Relaxed structures from a DFT study of interstitial Li at the coherent twin boundary on (111) in Ge (Fd-3m)

They can include metastable forms, forms that only their symmetry keeps from distorting, and reference structures, such as a clean host or a free molecule. Many lattices were held, and may come from another functional. Learned potentials proposed many of the starting structures, and made any amorphous part.

A periodic cell with the fault and a point defect at one site (240 Ge and 1 Li atoms, charge +1), relaxed in r2SCAN:
241
Lattice="12.0491 -6.9566 0 0 13.9131 0 0 0 32.8123" pbc="T T T"
Ge 6.025 -3.477 2.446
Ge 10.041 -3.478 2.446
Ge 0 0.001 2.445
Ge 4.017 0.001 2.446
Ge 8.033 0.001 2.445
Ge 2.009 3.479 2.446
Ge 6.025 3.479 2.445
Ge 10.041 3.479 2.446
Ge 0.001 6.957 2.445
Ge 4.017 6.957 2.445
Ge 8.033 6.957 2.446
Ge 2.008 10.436 2.446
Ge 8.034 -4.637 3.26
Ge 2.009 -1.158 3.261
Ge 6.026 -1.158 3.261
Ge 10.042 -1.158 3.26
Ge 0.001 2.319 3.261
Ge 4.017 2.32 3.26
Ge 8.033 2.319 3.261
Ge 2.01 5.798 3.261
Ge 6.025 5.798 3.261
Ge 10.042 5.798 3.26
Ge 0.001 9.276 3.26
Ge 4.017 9.276 3.26
Ge 8.032 -4.637 5.715
Ge 2.008 -1.158 5.716
Ge 6.024 -1.158 5.716
Ge 10.041 -1.159 5.715
Ge 0.001 2.318 5.716
Ge 4.017 2.319 5.716
Ge 8.031 2.318 5.716
Ge 2.009 5.797 5.716
Ge 6.023 5.797 5.716
Ge 10.041 5.798 5.715
Ge 0 9.275 5.715
Ge 4.016 9.275 5.715
Ge 10.041 -5.796 6.534
Ge 4.017 -2.318 6.532
Ge 8.033 -2.318 6.534
Ge 2.011 1.161 6.538
Ge 6.024 1.161 6.538
Ge 10.041 1.161 6.534
Ge 0.001 4.638 6.532
Ge 4.017 4.637 6.538
Ge 8.033 4.638 6.532
Ge 2.009 8.117 6.534
Ge 6.026 8.116 6.534
Ge 0.001 11.595 6.534
Ge 10.04 -5.797 9.012
Ge 4.016 -2.317 9.009
Ge 8.035 -2.319 9.012
Ge 2.01 1.16 9.018
Ge 6.024 1.16 9.018
Ge 10.042 1.159 9.012
Ge 0.001 4.637 9.009
Ge 4.016 4.637 9.018
Ge 8.033 4.637 9.009
Ge 2.009 8.118 9.012
Ge 6.026 8.117 9.012
Ge 0 11.593 9.012
Ge 8.032 -4.638 9.834
Ge 12.048 -4.638 9.831
Ge 6.024 -1.162 9.831
Ge 10.043 -1.161 9.829
Ge 4.016 2.319 9.847
Ge 8.033 2.319 9.831
Ge 2.006 5.798 9.831
Ge 6.025 5.797 9.831
Ge 10.039 5.796 9.828
Ge 0 9.275 9.834
Ge 4.017 9.278 9.828
Ge 2.007 12.752 9.831
Ge 8.034 -4.638 12.289
Ge 12.044 -4.637 12.285
Ge 6.029 -1.165 12.285
Ge 10.048 -1.162 12.282
Ge 4.017 2.319 12.311
Ge 8.041 2.319 12.285
Ge 2.006 5.803 12.286
Ge 6.029 5.804 12.285
Ge 10.036 5.794 12.282
Ge 0.001 9.276 12.289
Ge 4.018 9.282 12.281
Ge 2.006 12.748 12.285
Ge 10.039 -3.477 13.108
Ge 4.017 -0.015 13.108
Ge 8.038 -0.004 13.09
Ge 12.047 0.001 13.109
Ge 1.996 3.486 13.108
Ge 6.038 3.485 13.106
Ge 10.044 3.479 13.109
Ge 4.017 6.962 13.09
Ge 8.035 6.958 13.109
Ge 12.045 6.953 13.089
Ge 2.009 10.432 13.108
Ge 6.026 10.432 13.109
Ge 8.091 -0.034 15.542
Ge 11.993 6.923 15.541
Ge 4.017 7.023 15.542
Ge 6.037 -3.485 15.566
Ge 10.032 -3.484 15.566
Ge 4.018 -0.106 15.573
Ge 1.918 3.531 15.573
Ge 6.117 3.531 15.571
Ge 10.052 3.472 15.566
Ge 0.001 6.97 15.567
Ge 8.034 6.969 15.566
Ge 1.999 10.429 15.566
Li 4.017 2.319 15.968
Ge 10.031 -5.792 16.406
Ge 8.034 -2.332 16.406
Ge 11.99 -2.284 16.432
Ge 1.919 1.107 16.402
Ge 6.115 1.107 16.402
Ge 10.051 1.165 16.406
Ge 4.017 4.741 16.402
Ge 8.092 4.671 16.432
Ge 1.998 8.122 16.406
Ge 6.035 8.121 16.406
Ge 4.017 11.525 16.432
Ge 0.001 11.582 16.406
Ge 8.036 -2.321 18.864
Ge 12.045 -2.315 18.884
Ge 1.996 1.152 18.866
Ge 6.038 1.153 18.866
Ge 10.044 1.158 18.864
Ge 8.039 4.641 18.884
Ge 4.018 4.652 18.866
Ge 2.009 8.119 18.864
Ge 6.026 8.119 18.864
Ge 10.04 8.115 18.864
Ge -0.001 11.593 18.864
Ge 4.018 11.588 18.884
Ge 8.033 -4.638 19.684
Ge 12.042 -4.638 19.687
Ge 6.029 -1.166 19.687
Ge 10.036 -1.156 19.692
Ge 4.016 2.318 19.662
Ge 8.04 2.318 19.687
Ge 2.006 5.803 19.687
Ge 6.028 5.803 19.687
Ge 10.047 5.8 19.691
Ge 0 9.275 19.684
Ge 4.017 9.268 19.692
Ge 2.005 12.747 19.687
Ge 8.034 -4.637 22.139
Ge 2.009 -1.16 22.142
Ge 6.028 -1.16 22.142
Ge 10.04 -1.158 22.145
Ge 0 2.319 22.142
Ge 4.018 2.319 22.126
Ge 8.036 2.319 22.142
Ge 2.01 5.799 22.142
Ge 6.027 5.799 22.142
Ge 10.045 5.799 22.145
Ge 0.002 9.276 22.139
Ge 4.018 9.273 22.145
Ge 6.026 -3.48 22.962
Ge 10.041 -3.478 22.961
Ge 0.002 0.001 22.964
Ge 4.017 0.001 22.954
Ge 8.033 0.001 22.964
Ge 2.01 3.478 22.954
Ge 6.025 3.478 22.953
Ge 10.043 3.479 22.961
Ge 0 6.957 22.962
Ge 4.017 6.955 22.964
Ge 8.035 6.957 22.961
Ge 2.009 10.434 22.961
Ge 6.026 -3.478 25.439
Ge 10.042 -3.478 25.439
Ge 0.002 0 25.441
Ge 4.018 0.001 25.434
Ge 8.034 0 25.441
Ge 2.011 3.477 25.434
Ge 6.025 3.478 25.434
Ge 10.042 3.478 25.439
Ge 0.002 6.957 25.44
Ge 4.018 6.956 25.441
Ge 8.034 6.957 25.439
Ge 2.009 10.435 25.439
Ge 8.035 -4.637 26.259
Ge 2.012 -1.158 26.257
Ge 6.026 -1.158 26.257
Ge 10.043 -1.159 26.258
Ge 0.003 2.32 26.257
Ge 4.019 2.319 26.256
Ge 8.034 2.32 26.257
Ge 2.011 5.796 26.257
Ge 6.027 5.797 26.257
Ge 10.043 5.797 26.258
Ge 0.002 9.276 26.259
Ge 4.019 9.276 26.258
Ge 8.034 -4.638 28.713
Ge 2.01 -1.159 28.712
Ge 6.025 -1.159 28.712
Ge 10.042 -1.16 28.713
Ge 0.001 2.32 28.712
Ge 4.017 2.319 28.711
Ge 8.033 2.319 28.712
Ge 2.009 5.796 28.712
Ge 6.026 5.797 28.712
Ge 10.042 5.797 28.713
Ge 0.001 9.276 28.713
Ge 4.017 9.275 28.713
Ge 10.043 -5.796 29.527
Ge 4.018 -2.318 29.528
Ge 8.034 -2.318 29.527
Ge 2.01 1.16 29.527
Ge 6.026 1.16 29.527
Ge 10.042 1.16 29.527
Ge 0.002 4.638 29.528
Ge 4.018 4.638 29.527
Ge 8.034 4.638 29.528
Ge 2.01 8.116 29.527
Ge 6.026 8.116 29.527
Ge 0.002 11.595 29.527
Ge 10.042 -5.797 31.985
Ge 4.017 -2.318 31.985
Ge 8.034 -2.318 31.985
Ge 2.01 1.16 31.984
Ge 6.025 1.16 31.985
Ge 10.042 1.16 31.985
Ge 0.001 4.638 31.985
Ge 4.017 4.638 31.984
Ge 8.034 4.638 31.985
Ge 2.009 8.117 31.984
Ge 6.025 8.116 31.985
Ge 0.001 11.595 31.985
Ge 6.027 -3.477 32.8
Ge 10.043 -3.477 32.8
Ge 0.002 0.001 32.799
Ge 4.018 0.001 32.801
Ge 8.034 0.001 32.8
Ge 2.01 3.479 32.8
Ge 6.026 3.479 32.8
Ge 10.042 3.479 32.801
Ge 0.002 6.958 32.8
Ge 4.018 6.957 32.8
Ge 8.034 6.957 32.8
Ge 2.01 10.436 32.801

A periodic cell with the fault and a point defect at one site (240 Ge and 1 Li atoms, charge +1), relaxed in r2SCAN:
241
Lattice="12.0491 -6.9566 0 0 13.9131 0 0 0 32.8123" pbc="T T T"
Ge 6.025 -3.479 2.44
Ge 10.04 -3.479 2.441
Ge 0 -0.001 2.441
Ge 4.017 -0.001 2.44
Ge 8.033 -0.001 2.436
Ge 2.009 3.478 2.441
Ge 6.023 3.477 2.44
Ge 10.04 3.477 2.44
Ge 0 6.957 2.44
Ge 4.016 6.956 2.436
Ge 8.031 6.956 2.441
Ge 2.008 10.433 2.441
Ge 8.033 -4.639 3.257
Ge 2.009 -1.16 3.255
Ge 6.027 -1.16 3.254
Ge 10.041 -1.159 3.254
Ge 0.001 2.319 3.255
Ge 4.016 2.318 3.257
Ge 8.032 2.317 3.254
Ge 2.01 5.798 3.253
Ge 6.023 5.797 3.254
Ge 10.041 5.796 3.255
Ge 0 9.276 3.257
Ge 4.017 9.273 3.254
Ge 6.028 -1.16 5.708
Ge 10.036 -1.158 5.708
Ge -0.001 2.317 5.711
Ge 4.019 2.319 5.713
Ge 8.032 2.312 5.708
Ge 2.011 5.798 5.708
Ge 6.02 5.797 5.708
Ge 10.04 5.795 5.711
Ge -0.001 9.27 5.713
Ge 4.016 9.268 5.708
Ge 8.029 9.275 5.713
Ge 2.008 12.752 5.711
Ge 10.041 -5.798 6.527
Ge 8.034 -2.32 6.535
Ge 2.009 1.158 6.527
Ge 6.025 1.157 6.535
Ge 10.04 1.158 6.535
Ge 0 4.641 6.518
Ge 4.016 4.637 6.535
Ge 8.029 4.634 6.518
Ge 2.009 8.115 6.535
Ge 6.025 8.113 6.535
Ge 0 11.592 6.527
Ge 4.021 11.59 6.518
Ge 10.025 -5.789 9.007
Ge 8.038 -2.32 9.013
Ge 2.025 1.167 9.006
Ge 6.023 1.154 9.013
Ge 10.04 1.162 9.013
Ge 4.013 4.636 9.013
Ge 7.979 4.604 8.994
Ge 0.001 4.7 8.993
Ge 2.011 8.118 9.013
Ge 6.027 8.111 9.013
Ge 0.001 11.574 9.006
Ge 4.072 11.561 8.994
Ge 0 2.396 9.82
Ge 9.973 5.756 9.82
Ge 2.076 12.712 9.82
Ge 6.039 -1.158 9.852
Ge 10.03 -1.151 9.852
Ge 4.026 2.322 9.852
Ge 8.029 2.302 9.851
Ge 2.019 5.806 9.851
Ge 6.01 5.799 9.851
Ge 0 9.263 9.852
Ge 4.019 9.258 9.852
Ge 8.023 9.279 9.852
Li 12.047 -6.956 10.677
Ge 8.028 -4.636 12.305
Ge 2.028 -1.171 12.319
Ge 6.028 -1.162 12.306
Ge 10.042 -1.156 12.306
Ge 0 2.339 12.319
Ge 4.022 2.321 12.305
Ge 8.031 2.317 12.306
Ge 2.009 5.799 12.306
Ge 6.023 5.794 12.306
Ge 10.024 5.786 12.319
Ge 0.001 9.269 12.305
Ge 4.02 9.273 12.306
Ge 10.028 -3.474 13.129
Ge 4.027 0.007 13.13
Ge 8.033 -0.001 13.128
Ge 2.021 3.482 13.129
Ge 6.027 3.478 13.129
Ge 10.043 3.464 13.129
Ge 0 6.953 13.129
Ge 4.017 6.955 13.128
Ge 8.022 6.964 13.13
Ge 2.007 10.42 13.129
Ge 6.022 10.435 13.13
Ge 0.001 13.911 13.211
Ge 6.026 -3.479 15.587
Ge 10.042 -3.474 15.587
Ge 4.021 -0.003 15.588
Ge 8.033 -0.001 15.586
Ge 2.009 3.482 15.588
Ge 6.024 3.477 15.587
Ge 10.038 3.476 15.588
Ge 0.001 6.957 15.587
Ge 4.017 6.956 15.586
Ge 8.029 6.953 15.588
Ge 2.013 10.433 15.587
Ge 0 -0.001 15.656
Ge 10.025 -5.789 16.415
Ge 4.018 -2.321 16.407
Ge 8.031 -2.318 16.405
Ge 2.024 1.167 16.414
Ge 6.026 1.159 16.406
Ge 10.04 1.156 16.405
Ge 0 4.639 16.406
Ge 4.018 4.638 16.406
Ge 8.031 4.636 16.407
Ge 2.009 8.113 16.405
Ge 6.022 8.116 16.406
Ge 0 11.576 16.415
Ge 10.039 -5.796 18.872
Ge 4.018 -2.319 18.864
Ge 8.033 -2.318 18.863
Ge 2.011 1.161 18.871
Ge 6.025 1.16 18.864
Ge 10.041 1.16 18.863
Ge 0.001 4.639 18.864
Ge 4.017 4.638 18.863
Ge 8.033 4.638 18.864
Ge 2.009 8.116 18.863
Ge 6.025 8.116 18.864
Ge 0.001 11.592 18.872
Ge 8.03 -4.636 19.682
Ge 2.01 -1.16 19.681
Ge 6.025 -1.159 19.68
Ge 10.04 -1.159 19.679
Ge 0 2.321 19.681
Ge 4.019 2.32 19.682
Ge 8.033 2.319 19.68
Ge 2.008 5.797 19.679
Ge 6.024 5.797 19.68
Ge 10.04 5.796 19.681
Ge 0 9.272 19.682
Ge 4.016 9.275 19.68
Ge 8.033 -4.636 22.137
Ge 2.01 -1.158 22.136
Ge 6.026 -1.158 22.135
Ge 10.042 -1.158 22.134
Ge 0.001 2.321 22.136
Ge 4.018 2.321 22.136
Ge 8.034 2.32 22.134
Ge 2.009 5.799 22.134
Ge 6.025 5.799 22.135
Ge 10.041 5.799 22.136
Ge 0.001 9.276 22.137
Ge 4.017 9.277 22.135
Ge 6.024 -3.477 22.954
Ge 10.041 -3.477 22.955
Ge 0 0.001 22.953
Ge 4.017 0.001 22.955
Ge 8.033 0.001 22.954
Ge 2.009 3.48 22.955
Ge 6.025 3.48 22.954
Ge 10.041 3.479 22.955
Ge 0 6.957 22.954
Ge 4.016 6.958 22.954
Ge 8.032 6.958 22.955
Ge 2.008 10.435 22.955
Ge 6.024 -3.476 25.432
Ge 10.041 -3.477 25.433
Ge 0 0.002 25.432
Ge 4.016 0.002 25.433
Ge 8.033 0.002 25.433
Ge 2.008 3.48 25.433
Ge 6.024 3.48 25.432
Ge 10.04 3.48 25.433
Ge 0 6.958 25.432
Ge 4.016 6.958 25.433
Ge 8.032 6.958 25.433
Ge 2.008 10.436 25.433
Ge 8.033 -4.635 26.251
Ge 2.009 -1.157 26.251
Ge 6.025 -1.157 26.252
Ge 10.042 -1.157 26.252
Ge 0.001 2.321 26.252
Ge 4.017 2.321 26.251
Ge 8.033 2.321 26.252
Ge 2.009 5.8 26.252
Ge 6.025 5.799 26.252
Ge 10.042 5.799 26.251
Ge 0.001 9.278 26.251
Ge 4.017 9.277 26.252
Ge 8.033 -4.637 28.706
Ge 2.008 -1.159 28.706
Ge 6.024 -1.158 28.707
Ge 10.04 -1.159 28.707
Ge 0 2.32 28.707
Ge 4.015 2.32 28.706
Ge 8.033 2.32 28.707
Ge 2.008 5.798 28.707
Ge 6.024 5.798 28.706
Ge 10.04 5.798 28.706
Ge 0 9.277 28.706
Ge 4.016 9.276 28.707
Ge 10.042 -5.796 29.521
Ge 4.017 -2.318 29.522
Ge 8.033 -2.318 29.521
Ge 2.008 1.161 29.521
Ge 6.025 1.161 29.521
Ge 10.042 1.161 29.521
Ge 0 4.639 29.522
Ge 4.017 4.639 29.521
Ge 8.033 4.639 29.522
Ge 2.008 8.118 29.521
Ge 6.025 8.117 29.521
Ge 0 11.596 29.522
Ge 10.041 -5.797 31.979
Ge 4.016 -2.319 31.979
Ge 8.033 -2.319 31.978
Ge 2.008 1.16 31.979
Ge 6.024 1.159 31.978
Ge 10.041 1.16 31.978
Ge 0 4.638 31.98
Ge 4.016 4.638 31.978
Ge 8.032 4.638 31.979
Ge 2.008 8.117 31.978
Ge 6.025 8.116 31.978
Ge 0 11.594 31.979
Ge 6.026 -3.478 32.794
Ge 10.042 -3.478 32.795
Ge 0.001 0.001 32.794
Ge 4.017 0.001 32.795
Ge 8.034 0.001 32.792
Ge 2.009 3.479 32.795
Ge 6.025 3.479 32.794
Ge 10.042 3.479 32.795
Ge 0.001 6.958 32.794
Ge 4.017 6.957 32.792
Ge 8.034 6.957 32.795
Ge 2.009 10.436 32.795

A periodic cell with the fault and a point defect at one site (240 Ge and 1 Li atoms, charge +1), relaxed in r2SCAN:
241
Lattice="12.0491 -6.9566 0 0 13.9131 0 0 0 32.8123" pbc="T T T"
Ge 6.023 -3.478 2.437
Ge 10.042 -3.478 2.442
Ge 0 0 2.444
Ge 4.016 -0.001 2.442
Ge 8.033 0 2.433
Ge 2.007 3.478 2.442
Ge 6.026 3.479 2.437
Ge 10.04 3.479 2.442
Ge 0 6.955 2.437
Ge 4.016 6.956 2.433
Ge 8.033 6.956 2.442
Ge 2.008 10.435 2.442
Ge 8.032 -4.637 3.251
Ge 2.008 -1.159 3.262
Ge 6.027 -1.158 3.252
Ge 10.04 -1.158 3.252
Ge 0 2.318 3.262
Ge 4.019 2.32 3.251
Ge 8.033 2.317 3.252
Ge 2.011 5.799 3.252
Ge 6.023 5.798 3.252
Ge 10.043 5.798 3.262
Ge 0.001 9.274 3.251
Ge 4.017 9.273 3.252
Ge 8.023 -4.633 5.705
Ge 2.009 -1.16 5.722
Ge 6.029 -1.157 5.706
Ge 10.036 -1.157 5.706
Ge -0.001 2.32 5.722
Ge 4.025 2.324 5.705
Ge 8.032 2.313 5.706
Ge 2.012 5.8 5.706
Ge 6.019 5.799 5.706
Ge 10.039 5.796 5.722
Ge -0.001 9.265 5.705
Ge 4.016 9.27 5.706
Ge 10.029 -5.79 6.532
Ge 4.024 -2.323 6.517
Ge 8.033 -2.318 6.534
Ge 2.02 1.166 6.531
Ge 6.026 1.159 6.534
Ge 10.04 1.159 6.534
Ge 0 4.647 6.517
Ge 4.017 4.639 6.534
Ge 8.025 4.633 6.517
Ge 2.009 8.116 6.534
Ge 6.024 8.115 6.534
Ge 0 11.581 6.532
Ge 9.951 -5.745 9.018
Ge 4.074 -2.352 8.989
Ge 8.033 -2.305 9.012
Ge 2.097 1.211 9.018
Ge 6.036 1.153 9.012
Ge 10.03 1.153 9.012
Ge 7.976 4.605 8.989
Ge 0 4.705 8.989
Ge 4.016 4.651 9.012
Ge 2.02 8.11 9.012
Ge 6.014 8.11 9.012
Ge 0 11.491 9.018
Li -0.001 0 9.407
Ge 7.973 -4.604 9.879
Ge 12.048 -4.534 9.854
Ge 2.097 -1.212 9.854
Ge 6.035 -1.154 9.856
Ge 10.03 -1.153 9.856
Ge 8.032 2.306 9.856
Ge 4.074 2.352 9.878
Ge 9.95 5.745 9.854
Ge 2.018 5.803 9.856
Ge 6.013 5.803 9.856
Ge -0.001 9.207 9.879
Ge 4.016 9.263 9.856
Ge 8.029 -4.635 12.33
Ge 2.021 -1.166 12.314
Ge 6.028 -1.16 12.311
Ge 10.041 -1.156 12.311
Ge 0.001 2.334 12.315
Ge 4.022 2.322 12.329
Ge 8.031 2.318 12.311
Ge 2.009 5.801 12.311
Ge 6.022 5.796 12.311
Ge 10.029 5.79 12.315
Ge 0.001 9.27 12.329
Ge 4.019 9.274 12.311
Ge 6.019 -3.475 13.138
Ge 10.037 -3.472 13.134
Ge 0 0 13.109
Ge 4.024 0 13.134
Ge 8.033 0 13.131
Ge 2.012 3.485 13.134
Ge 6.03 3.481 13.137
Ge 10.037 3.472 13.134
Ge 0 6.951 13.137
Ge 4.016 6.957 13.131
Ge 8.025 6.956 13.134
Ge 2.012 10.429 13.134
Ge 6.023 -3.477 15.594
Ge 10.041 -3.476 15.592
Ge 0.001 0 15.576
Ge 4.019 0 15.591
Ge 8.034 0 15.589
Ge 2.009 3.48 15.591
Ge 6.027 3.48 15.593
Ge 10.04 3.477 15.591
Ge 0.001 6.955 15.594
Ge 4.017 6.957 15.589
Ge 8.032 6.956 15.591
Ge 2.01 10.434 15.591
Ge 10.041 -5.798 16.4
Ge 4.016 -2.318 16.409
Ge 8.032 -2.318 16.407
Ge 2.007 1.159 16.401
Ge 6.026 1.159 16.407
Ge 10.041 1.158 16.407
Ge 0 4.637 16.409
Ge 4.017 4.639 16.407
Ge 8.033 4.638 16.409
Ge 2.009 8.115 16.407
Ge 6.023 8.116 16.407
Ge 0 11.595 16.4
Ge 10.043 -5.798 18.86
Ge 4.017 -2.318 18.866
Ge 8.034 -2.318 18.865
Ge 2.007 1.159 18.86
Ge 6.025 1.159 18.864
Ge 10.041 1.16 18.864
Ge 0.001 4.637 18.866
Ge 4.017 4.638 18.864
Ge 8.034 4.638 18.866
Ge 2.009 8.116 18.864
Ge 6.025 8.116 18.864
Ge 0.001 11.596 18.86
Ge 8.034 -4.639 19.677
Ge 2.007 -1.159 19.679
Ge 6.025 -1.159 19.68
Ge 10.041 -1.159 19.68
Ge 0 2.318 19.679
Ge 4.015 2.318 19.677
Ge 8.033 2.319 19.68
Ge 2.008 5.797 19.68
Ge 6.024 5.797 19.68
Ge 10.041 5.797 19.679
Ge 0 9.277 19.677
Ge 4.016 9.275 19.68
Ge 8.035 -4.638 22.133
Ge 2.009 -1.159 22.134
Ge 6.026 -1.159 22.135
Ge 10.042 -1.159 22.135
Ge 0.001 2.319 22.134
Ge 4.016 2.318 22.132
Ge 8.034 2.319 22.134
Ge 2.01 5.797 22.134
Ge 6.026 5.797 22.135
Ge 10.042 5.797 22.134
Ge 0.001 9.277 22.133
Ge 4.018 9.275 22.135
Ge 6.026 -3.479 22.952
Ge 10.041 -3.479 22.953
Ge 0 0 22.953
Ge 4.016 0 22.953
Ge 8.033 0 22.954
Ge 2.008 3.478 22.953
Ge 6.024 3.477 22.952
Ge 10.041 3.478 22.953
Ge 0 6.957 22.952
Ge 4.017 6.956 22.954
Ge 8.033 6.956 22.953
Ge 2.009 10.435 22.953
Ge 6.025 -3.479 25.43
Ge 10.041 -3.479 25.432
Ge 0 0 25.431
Ge 4.017 -0.001 25.431
Ge 8.033 0 25.432
Ge 2.008 3.478 25.431
Ge 6.025 3.478 25.43
Ge 10.041 3.478 25.432
Ge 0 6.957 25.43
Ge 4.017 6.956 25.432
Ge 8.033 6.956 25.432
Ge 2.009 10.435 25.432
Ge 8.034 -4.638 26.25
Ge 2.009 -1.159 26.251
Ge 6.026 -1.16 26.251
Ge 10.043 -1.159 26.251
Ge 0.001 2.319 26.251
Ge 4.017 2.319 26.25
Ge 8.034 2.319 26.251
Ge 2.009 5.797 26.25
Ge 6.026 5.797 26.251
Ge 10.042 5.797 26.251
Ge 0.001 9.276 26.25
Ge 4.018 9.276 26.251
Ge 8.033 -4.639 28.705
Ge 2.008 -1.16 28.705
Ge 6.024 -1.16 28.706
Ge 10.041 -1.16 28.706
Ge 0 2.318 28.706
Ge 4.015 2.318 28.705
Ge 8.032 2.318 28.706
Ge 2.008 5.797 28.706
Ge 6.024 5.797 28.706
Ge 10.04 5.797 28.706
Ge 0 9.276 28.705
Ge 4.016 9.275 28.706
Ge 10.042 -5.797 29.521
Ge 4.017 -2.319 29.52
Ge 8.034 -2.32 29.52
Ge 2.008 1.159 29.521
Ge 6.024 1.159 29.52
Ge 10.042 1.16 29.52
Ge 0 4.637 29.52
Ge 4.016 4.637 29.52
Ge 8.033 4.638 29.52
Ge 2.008 8.116 29.52
Ge 6.026 8.116 29.52
Ge 0 11.595 29.521
Ge 10.041 -5.798 31.979
Ge 4.016 -2.319 31.978
Ge 8.033 -2.32 31.978
Ge 2.008 1.159 31.979
Ge 6.023 1.159 31.978
Ge 10.041 1.16 31.978
Ge 0 4.637 31.978
Ge 4.015 4.636 31.978
Ge 8.033 4.638 31.978
Ge 2.008 8.117 31.978
Ge 6.025 8.115 31.978
Ge 0 11.594 31.979
Ge 6.025 -3.478 32.792
Ge 10.042 -3.479 32.796
Ge 0.001 0 32.796
Ge 4.016 -0.001 32.796
Ge 8.033 0 32.79
Ge 2.007 3.478 32.796
Ge 6.025 3.478 32.792
Ge 10.041 3.48 32.796
Ge 0 6.956 32.792
Ge 4.017 6.957 32.79
Ge 8.034 6.956 32.796
Ge 2.009 10.436 32.796
